Relaxed point defects in VAg3Te4 (P-43m)

Each is one defect in a periodic cell, named by the atoms that it adds and removes. Nearby atoms may have rearranged, and its site needn't be the most stable one. Unless it was free, the lattice is the bulk crystal's, which may come from another functional.

One interstitial H atom (Ag18HTe24V6, charge +1), relaxed in r2SCAN:
49
Lattice="6.4084 -6.4084 6.4084 6.4084 -6.4084 -6.4084 6.4084 12.8168 0" pbc="T T T"
Ag 9.625 -0.001 -6.383
Te 8.107 -4.716 -5.092
Te 11.394 4.984 -4.958
H 7.789 -5.098 -3.398
Ag 6.451 -6.397 -3.198
Ag 6.43 0.01 -3.197
Ag 12.864 0.037 -3.197
Te 7.95 -7.929 -1.52
Te 4.898 -4.881 -1.547
Te 11.344 -4.853 -1.516
Te 7.961 -1.48 -1.514
Te 14.356 -1.484 -1.494
Te 4.916 1.512 -1.499
Te 11.327 1.523 -1.507
Te 7.912 4.908 -1.501
Ag 6.424 -3.186 -0.06
Ag 12.707 -9.539 -0.01
V 6.432 -6.38 -0.032
Ag 9.629 -6.37 -0.05
V 12.822 -6.368 0.01
Ag 12.847 -3.172 0.015
Ag 3.278 -0.1 -0.028
V 6.441 0.006 0.004
Ag 9.641 0.025 0.014
V 12.84 0.033 0.012
Ag 16.018 0.06 0.009
Ag 6.409 3.216 0.019
Ag 12.833 3.214 -0.007
V 6.426 6.434 0.008
Ag 9.624 6.421 -0.027
Ag 6.448 9.607 -0.018
Te 11.268 -7.856 1.527
Te 7.943 -4.858 1.453
Te 14.34 -4.884 1.519
Te 4.944 -1.541 1.521
Te 11.336 -1.479 1.518
Te 7.929 1.518 1.515
Te 14.345 1.553 1.533
Te 4.932 4.93 1.533
Te 11.332 4.932 1.478
Te 7.962 7.942 1.503
Ag 6.438 -6.363 3.14
Ag 6.422 0.006 3.211
Ag 12.831 0.036 3.219
Te 7.909 -7.894 4.853
Te 4.915 -4.896 4.862
Te 7.916 -1.5 4.923
Te 11.301 1.526 4.917
V 6.429 -6.381 6.322

One interstitial H atom (Ag18HTe24V6, charge -1), loosely relaxed in r2SCAN:
49
Lattice="6.4084 -6.4084 6.4084 6.4084 -6.4084 -6.4084 6.4084 12.8168 0" pbc="T T T"
Te 7.959 -5.158 -5.148
Te 11.024 4.873 -4.772
Ag 12.756 6.439 -3.321
Ag 6.532 -0.039 -3.231
Ag 12.8 0.047 -3.232
Te 7.875 -7.864 -1.555
Te 17.442 1.622 -1.555
Te 11.3 -4.968 -1.509
Te 4.966 -4.824 -1.514
Te 1.495 -1.468 -1.462
Te 8.068 -1.513 -1.52
Te 14.24 -1.497 -1.505
Te 5.1 1.523 -1.509
Te 11.277 1.543 -1.53
Te 7.961 4.979 -1.497
Ag 3.554 -0.226 -0.221
Ag 12.749 -9.758 0.03
Ag 9.618 -6.48 0.029
V 12.824 -6.455 0.011
V 6.417 -6.367 0.001
Ag 6.582 -3.227 -0.023
Ag 12.766 -3.237 -0.01
V 6.584 0.016 0.02
Ag 9.671 0.02 0.03
V 12.752 0.02 0.004
Ag 15.865 0.035 0.035
V 18.807 -0.039 -0.042
Ag 6.546 3.238 0.048
Ag 12.763 3.278 -0.044
V 6.414 6.453 0.008
Ag 9.635 6.536 0.005
Ag 6.308 9.716 0.08
Te 11.349 -7.946 1.549
Te 14.362 -4.903 1.452
Te 5.1 -1.522 1.511
Te 11.297 -1.534 1.536
Te 14.208 1.567 1.516
Te 4.93 4.886 1.498
Te 11.292 4.97 1.503
Te 7.888 8 1.502
Te 7.959 -4.949 1.561
Te 8.048 1.549 1.57
Ag 12.774 0.008 3.231
Ag 6.338 -6.331 3.279
Ag 6.534 0.022 3.25
Te 11.3 1.538 4.93
Te 7.895 -1.61 4.956
H 11.804 5.269 5.278
Ag 9.626 -0.057 6.373

One interstitial H atom (Ag18HTe24V6, atomic moments summing to 1 μB), loosely relaxed in r2SCAN:
49
Lattice="6.4084 -6.4084 6.4084 6.4084 -6.4084 -6.4084 6.4084 12.8168 0" pbc="T T T"
Te 8.012 -4.791 -5.091
Te 11.435 5.03 -5.016
H 7.362 -5.405 -3.596
Ag 6.445 0.036 -3.207
Ag 12.831 0.032 -3.195
Ag 12.493 6.102 -2.83
Te 11.355 -4.838 -1.527
Te 7.976 -1.462 -1.518
Te 14.369 -1.466 -1.51
Te 4.921 1.523 -1.496
Te 11.344 1.554 -1.489
Te 7.951 4.924 -1.483
Te 7.98 -7.927 -1.408
Te 4.871 -4.838 -1.39
Ag 12.72 -9.548 -0.078
Ag 16.073 0.096 -0.067
Ag 6.491 9.652 -0.067
V 12.843 -6.359 -0.007
Ag 9.673 -6.324 -0.005
Ag 12.864 -3.158 -0.005
Ag 6.489 -3.146 -0.001
Ag 3.266 -0.095 -0.046
V 6.452 0.027 0.001
Ag 9.659 0.036 0.011
V 12.858 0.032 0.007
Ag 6.421 3.232 0.005
Ag 3.235 6.437 0.002
V 6.429 6.442 0.01
V 6.45 -6.364 0.07
Ag 12.845 3.203 0.065
Ag 9.605 6.411 0.08
Te 11.319 -7.863 1.507
Te 14.361 -4.862 1.502
Te 8.001 -4.82 1.507
Te 4.957 -1.503 1.52
Te 11.344 -1.485 1.512
Te 7.956 1.547 1.502
Te 14.388 1.516 1.525
Te 4.914 4.927 1.517
Te 11.338 4.916 1.546
Te 7.919 7.969 1.524
Ag 6.482 -6.354 3.119
Ag 6.452 0.038 3.202
Ag 12.854 0.02 3.216
Te 8.011 -7.941 4.734
Te 4.88 -4.813 4.711
Te 7.943 -1.479 4.909
Te 11.336 1.538 4.902
V 6.462 -6.349 6.12
